Relaxed structures from a DFT study of Ti(NH2)Cl3 adsorbed on N/Ti-terminated TiN(100)

They can include metastable forms and reference structures, such as a clean host or a free molecule. Learned potentials proposed many of the starting structures, and made any amorphous part.

A slab (Cl3H2N49Ti49), relaxed in rev-vdW-DF2 with the first 48 atoms held:
103
Lattice="10.7848 0 0 -4.148 9.9552 0 0 0 25" pbc="T T F"
N 0.01 0 6
Ti 2.084 0.415 6
N 4.158 0.83 6
Ti 6.232 1.244 6
N 8.306 1.659 6
Ti -0.405 2.074 6
N 1.669 2.489 6
Ti 3.743 2.904 6
N 5.817 3.318 6
Ti 7.891 3.733 6
N -0.82 4.148 6
Ti 1.254 4.563 6
N 3.328 4.978 6
Ti 5.402 5.392 6
N 7.476 5.807 6
Ti -1.234 6.222 6
N 0.84 6.637 6
Ti 2.914 7.052 6
N 4.988 7.466 6
Ti 7.062 7.881 6
N -1.649 8.296 6
Ti 0.425 8.711 6
N 2.499 9.126 6
Ti 4.573 9.54 6
Ti 0.01 0 8.115
N 2.084 0.415 8.115
Ti 4.158 0.83 8.115
N 6.232 1.244 8.115
Ti 8.306 1.659 8.115
N -0.405 2.074 8.115
Ti 1.669 2.489 8.115
N 3.743 2.904 8.115
Ti 5.817 3.318 8.115
N 7.891 3.733 8.115
Ti -0.82 4.148 8.115
N 1.254 4.563 8.115
Ti 3.328 4.978 8.115
N 5.402 5.392 8.115
Ti 7.476 5.807 8.115
N -1.234 6.222 8.115
Ti 0.84 6.637 8.115
N 2.914 7.052 8.115
Ti 4.988 7.466 8.115
N 7.062 7.881 8.115
Ti -1.649 8.296 8.115
N 0.425 8.711 8.115
Ti 2.499 9.126 8.115
N 4.573 9.54 8.115
N 0.012 -0.001 10.238
Ti 2.118 0.385 10.227
Ti 6.215 1.219 10.224
N 8.304 1.659 10.239
Ti -0.398 2.069 10.209
N 1.67 2.486 10.239
Ti 3.745 2.88 10.22
N 5.818 3.316 10.239
Ti 7.892 3.732 10.213
N -0.821 4.151 10.24
Ti 1.253 4.586 10.219
N 3.328 4.979 10.239
Ti 5.395 5.397 10.208
N 7.479 5.808 10.239
Ti -1.219 6.255 10.227
Ti 2.881 7.073 10.225
N 4.988 7.467 10.24
Ti 7.09 7.89 10.221
Ti 4.549 9.533 10.221
N 4.16 0.821 10.26
N 0.837 6.645 10.26
N -1.642 8.297 10.255
N 2.49 9.124 10.26
Ti 0.425 8.711 10.399
Ti -0.004 0.013 12.22
Ti 8.312 1.678 12.228
Ti 1.652 2.496 12.223
Ti 5.832 3.331 12.227
Ti -0.834 4.134 12.226
Ti 3.346 4.971 12.223
Ti 7.469 5.789 12.223
Ti 4.999 7.452 12.225
N 2.059 0.428 12.343
N 6.249 1.272 12.34
N 3.74 2.935 12.338
N 1.26 4.531 12.338
N -1.254 6.196 12.346
N 2.937 7.035 12.337
N 4.606 9.549 12.34
Ti 4.145 0.906 12.359
N -0.406 2.075 12.376
N 7.891 3.734 12.38
N 5.405 5.391 12.375
Ti 0.855 6.56 12.359
N 7.036 7.874 12.359
Ti -1.713 8.281 12.4
Ti 2.577 9.143 12.364
N 0.435 8.713 12.462
Ti 0.412 8.708 14.401
N -1.602 8.299 14.571
Cl 4.044 1.024 14.892
Cl 0.815 6.412 14.891
Cl 2.722 9.172 14.889
H -1.844 7.401 14.998
H -2.179 9.027 15

A slab (Cl3H2N49Ti49), relaxed in rev-vdW-DF2 with the first 48 atoms held:
103
Lattice="10.7848 0 0 -4.148 9.9552 0 0 0 25" pbc="T T F"
N 0.01 0 6
Ti 2.084 0.415 6
N 4.158 0.83 6
Ti 6.232 1.244 6
N 8.306 1.659 6
Ti -0.405 2.074 6
N 1.669 2.489 6
Ti 3.743 2.904 6
N 5.817 3.318 6
Ti 7.891 3.733 6
N -0.82 4.148 6
Ti 1.254 4.563 6
N 3.328 4.978 6
Ti 5.402 5.392 6
N 7.476 5.807 6
Ti -1.234 6.222 6
N 0.84 6.637 6
Ti 2.914 7.052 6
N 4.988 7.466 6
Ti 7.062 7.881 6
N -1.649 8.296 6
Ti 0.425 8.711 6
N 2.499 9.126 6
Ti 4.573 9.54 6
Ti 0.01 0 8.115
N 2.084 0.415 8.115
Ti 4.158 0.83 8.115
N 6.232 1.244 8.115
Ti 8.306 1.659 8.115
N -0.405 2.074 8.115
Ti 1.669 2.489 8.115
N 3.743 2.904 8.115
Ti 5.817 3.318 8.115
N 7.891 3.733 8.115
Ti -0.82 4.148 8.115
N 1.254 4.563 8.115
Ti 3.328 4.978 8.115
N 5.402 5.392 8.115
Ti 7.476 5.807 8.115
N -1.234 6.222 8.115
Ti 0.84 6.637 8.115
N 2.914 7.052 8.115
Ti 4.988 7.466 8.115
N 7.062 7.881 8.115
Ti -1.649 8.296 8.115
N 0.425 8.711 8.115
Ti 2.499 9.126 8.115
N 4.573 9.54 8.115
N 0.012 0 10.239
Ti 2.101 0.441 10.224
Ti 6.2 1.267 10.225
N 8.305 1.659 10.239
Ti -0.383 2.081 10.219
Ti 7.868 3.726 10.219
N -0.817 4.149 10.239
Ti 1.294 4.543 10.227
Ti 5.378 5.365 10.227
N 7.473 5.807 10.24
Ti -1.227 6.218 10.208
N 0.841 6.636 10.238
Ti 2.916 7.023 10.221
N 4.988 7.464 10.239
Ti 7.063 7.881 10.213
N -1.65 8.298 10.239
Ti 0.422 8.736 10.22
N 2.498 9.125 10.24
Ti 4.565 9.546 10.208
N 4.156 0.838 10.26
N 1.678 2.49 10.26
N 5.808 3.317 10.26
N 3.33 4.97 10.255
Ti 3.744 2.904 10.399
Ti 8.319 1.645 12.223
Ti -0.833 4.161 12.223
Ti 7.484 5.826 12.227
Ti 0.822 6.646 12.22
Ti 5.001 7.481 12.223
Ti -1.664 8.284 12.228
Ti 2.516 9.12 12.225
Ti 6.641 9.937 12.227
N 2.065 0.388 12.34
N 6.257 1.229 12.336
N -0.435 2.065 12.338
N 7.923 3.741 12.338
N 1.233 4.581 12.343
N 5.418 5.421 12.346
N 0.429 8.677 12.34
Ti 4.171 0.75 12.364
Ti 1.593 2.471 12.359
Ti 5.894 3.334 12.36
Ti 3.317 5.042 12.4
N -1.236 6.223 12.376
N 2.91 7.078 12.358
N 7.06 7.881 12.38
N 4.575 9.539 12.375
N 3.745 2.894 12.461
Ti 3.741 2.916 14.401
N 3.338 4.932 14.569
Cl 4.204 0.605 14.889
Cl 1.446 2.517 14.891
Cl 6.013 3.432 14.891
H 2.442 5.179 14.998
H 4.071 5.503 14.999
